Relaxed crystal structures

MnPt6Cu (Fm-3m), relaxed in r2SCAN:
{"group": "Fm-3m", "cell": {"a": 7.778}, "sites": [["Mn", "4a", 0, 0, 0], ["Pt", "24d", 0, 0.25, 0.25], ["Cu", "4b", 0.5, 0.5, 0.5]]}
